Relaxed structures: Fm-3m MgO(100) on Fd-3m Ge(111)

5 cells of MgO(100) on 3 of Ge(111), with [001] along [10-1]; the film is strained by −0.6% and −4.4% in the plane and +1.7% along its normal. The learned potential PET-MAD placed the film on the substrate, for up to three pairs of terminations. DFT then relaxed up to 6 Å on each side of the interface, with the rest of the substrate held and the rest of the film rigid, and the same atoms of each slab alone.

The interface (42 Ge, 3 H, 45 Mg and 45 O atoms), relaxed in r2SCAN+rVV10:
135
Lattice="4.0008 0 0 -2.0004 10.3944 0 0 0 56" pbc="T T F"
H 2.011 1.156 6.921
H 0.01 4.621 6.921
H 2.011 8.085 6.921
Ge 2.009 1.157 8.462
Ge 0.009 4.622 8.462
Ge 2.009 8.086 8.462
Ge 0.008 2.312 9.242
Ge 2.008 5.776 9.242
Ge 0.008 9.241 9.242
Ge 0.007 2.311 11.687
Ge 2.008 5.775 11.687
Ge 0.007 9.24 11.687
Ge 0.007 0 12.509
Ge 2.007 3.465 12.509
Ge 0.007 6.93 12.509
Ge 0 0 14.958
Ge 2 3.465 14.958
Ge 0 6.93 14.958
Ge 2 1.155 15.774
Ge 0 4.62 15.774
Ge 2 8.085 15.774
Ge 2 1.155 18.224
Ge 0 4.62 18.224
Ge 2 8.085 18.224
Ge 0 2.31 19.041
Ge 2 5.775 19.041
Ge 0 9.239 19.041
Ge 0 2.31 21.491
Ge 2 5.775 21.491
Ge 0 9.239 21.491
Ge 0 0 22.308
Ge 2 3.465 22.308
Ge 0 6.93 22.308
Ge 3.997 0.014 24.784
Ge 1.996 3.453 24.755
Ge -0.003 6.883 24.77
Ge 1.996 8.078 25.493
Ge 1.994 1.173 25.637
Ge -0.006 4.57 25.598
Ge 2 8.007 27.939
Ge 1.993 1.04 28.138
Ge -0.007 4.66 28.057
Ge -0.002 9.089 28.786
Ge -0.008 2.306 28.899
Ge 1.992 5.782 28.899
O -0.012 2.281 30.88
Mg 1.988 2.28 31.529
Mg -0.012 4.452 31.537
Mg -0.012 0.117 31.557
Mg 1.989 6.455 31.574
Mg -0.012 8.498 31.574
O 1.989 0.274 31.669
O 1.988 4.274 31.688
O -0.012 6.441 31.712
O 1.989 8.524 31.7
Mg 1.988 0.202 33.741
O 1.988 2.276 33.714
Mg 1.988 4.358 33.741
O -0.012 0.259 33.758
O -0.012 4.304 33.768
Mg -0.012 6.442 33.764
O 1.988 6.423 33.813
O -0.012 8.535 33.81
Mg 1.988 8.51 33.762
Mg -0.012 2.283 33.932
Mg -0.012 0.182 35.926
O 1.988 0.219 35.924
O -0.012 2.279 35.946
O 1.988 4.341 35.926
Mg -0.012 4.379 35.926
O -0.012 6.432 35.932
Mg 1.988 6.439 35.91
Mg -0.012 8.516 35.91
O 1.988 8.525 35.93
Mg 1.988 2.28 35.961
O -0.012 0.202 38.066
Mg 1.988 0.202 38.066
Mg -0.012 2.281 38.066
O 1.988 2.281 38.066
O -0.012 4.359 38.066
Mg 1.988 4.359 38.066
Mg -0.012 6.438 38.066
O 1.988 6.438 38.066
O -0.012 8.517 38.066
Mg 1.988 8.517 38.066
Mg -0.012 0.202 40.194
O 1.988 0.202 40.194
O -0.012 2.281 40.194
Mg 1.988 2.281 40.194
Mg -0.012 4.359 40.194
O 1.988 4.359 40.194
O -0.012 6.438 40.194
Mg 1.988 6.438 40.194
Mg -0.012 8.517 40.194
O 1.988 8.517 40.194
O -0.012 0.202 42.323
Mg 1.988 0.202 42.323
Mg -0.012 2.281 42.323
O 1.988 2.281 42.323
O -0.012 4.359 42.323
Mg 1.988 4.359 42.323
Mg -0.012 6.438 42.323
O 1.988 6.438 42.323
O -0.012 8.517 42.323
Mg 1.988 8.517 42.323
O 1.987 0.2 44.434
O -0.013 2.279 44.434
O 1.987 4.358 44.434
O -0.013 6.437 44.434
O 1.987 8.516 44.434
Mg -0.013 0.2 44.454
Mg 1.988 2.279 44.454
Mg -0.013 4.358 44.454
Mg 1.988 6.437 44.454
Mg -0.013 8.516 44.454
O -0.014 0.199 46.558
Mg 1.987 0.2 46.578
Mg -0.014 2.279 46.578
O 1.986 2.278 46.558
O -0.014 4.357 46.558
Mg 1.987 4.358 46.578
Mg -0.014 6.436 46.578
O 1.986 6.436 46.558
O -0.014 8.515 46.558
Mg 1.987 8.515 46.578
Mg -0.014 0.198 48.698
O 1.987 0.198 48.709
O -0.013 2.277 48.709
Mg 1.987 2.277 48.698
Mg -0.014 4.356 48.698
O 1.987 4.356 48.709
O -0.013 6.435 48.709
Mg 1.987 6.435 48.698
Mg -0.014 8.514 48.698
O 1.987 8.514 48.709

The strained slab of Fm-3m MgO(100) alone (45 Mg and 45 O atoms), relaxed in r2SCAN+rVV10:
90
Lattice="4.0008 0 0 -2.0004 10.3944 0 0 0 30.24" pbc="T T F"
Mg -0.03 0.209 6.602
O 1.971 0.209 6.564
O -0.03 2.288 6.564
Mg 1.971 2.288 6.602
Mg -0.03 4.366 6.602
O 1.971 4.366 6.564
O -0.03 6.445 6.564
Mg 1.971 6.445 6.602
Mg -0.03 8.524 6.602
O 1.971 8.524 6.564
O -0.03 0.209 8.725
Mg 1.971 0.209 8.718
Mg -0.03 2.288 8.718
O 1.971 2.288 8.725
O -0.03 4.367 8.725
Mg 1.971 4.367 8.718
Mg -0.03 6.445 8.718
O 1.971 6.445 8.725
O -0.03 8.524 8.725
Mg 1.971 8.524 8.718
Mg -0.029 0.209 10.857
O 1.971 0.209 10.857
O -0.03 2.288 10.857
Mg 1.971 2.288 10.857
Mg -0.03 4.367 10.857
O 1.971 4.367 10.857
O -0.03 6.446 10.857
Mg 1.971 6.446 10.857
Mg -0.03 8.524 10.857
O 1.971 8.524 10.857
O -0.029 0.209 12.992
Mg 1.971 0.209 12.992
Mg -0.029 2.288 12.992
O 1.971 2.288 12.992
O -0.029 4.367 12.992
Mg 1.971 4.367 12.992
Mg -0.029 6.446 12.992
O 1.971 6.446 12.992
O -0.029 8.525 12.992
Mg 1.971 8.525 12.992
Mg -0.029 0.209 15.12
O 1.971 0.209 15.12
O -0.029 2.288 15.12
Mg 1.971 2.288 15.12
Mg -0.029 4.367 15.12
O 1.971 4.367 15.12
O -0.029 6.446 15.12
Mg 1.971 6.446 15.12
Mg -0.029 8.525 15.12
O 1.971 8.525 15.12
O -0.029 0.209 17.248
Mg 1.971 0.209 17.248
Mg -0.029 2.288 17.248
O 1.971 2.288 17.248
O -0.029 4.367 17.248
Mg 1.971 4.367 17.248
Mg -0.029 6.446 17.248
O 1.971 6.446 17.248
O -0.029 8.525 17.248
Mg 1.971 8.525 17.248
Mg -0.03 0.208 19.38
O 1.97 0.208 19.36
O -0.031 2.287 19.36
Mg 1.97 2.287 19.38
Mg -0.03 4.365 19.38
O 1.97 4.366 19.36
O -0.031 6.444 19.36
Mg 1.97 6.444 19.38
Mg -0.03 8.523 19.38
O 1.97 8.523 19.36
O -0.031 0.207 21.484
Mg 1.969 0.207 21.504
Mg -0.031 2.286 21.504
O 1.969 2.285 21.484
O -0.031 4.364 21.484
Mg 1.969 4.365 21.504
Mg -0.031 6.444 21.504
O 1.969 6.443 21.484
O -0.031 8.522 21.484
Mg 1.969 8.523 21.504
Mg -0.031 0.206 23.624
O 1.97 0.206 23.635
O -0.031 2.285 23.635
Mg 1.97 2.284 23.624
Mg -0.031 4.363 23.624
O 1.97 4.364 23.635
O -0.031 6.442 23.635
Mg 1.97 6.442 23.624
Mg -0.031 8.521 23.624
O 1.97 8.521 23.635
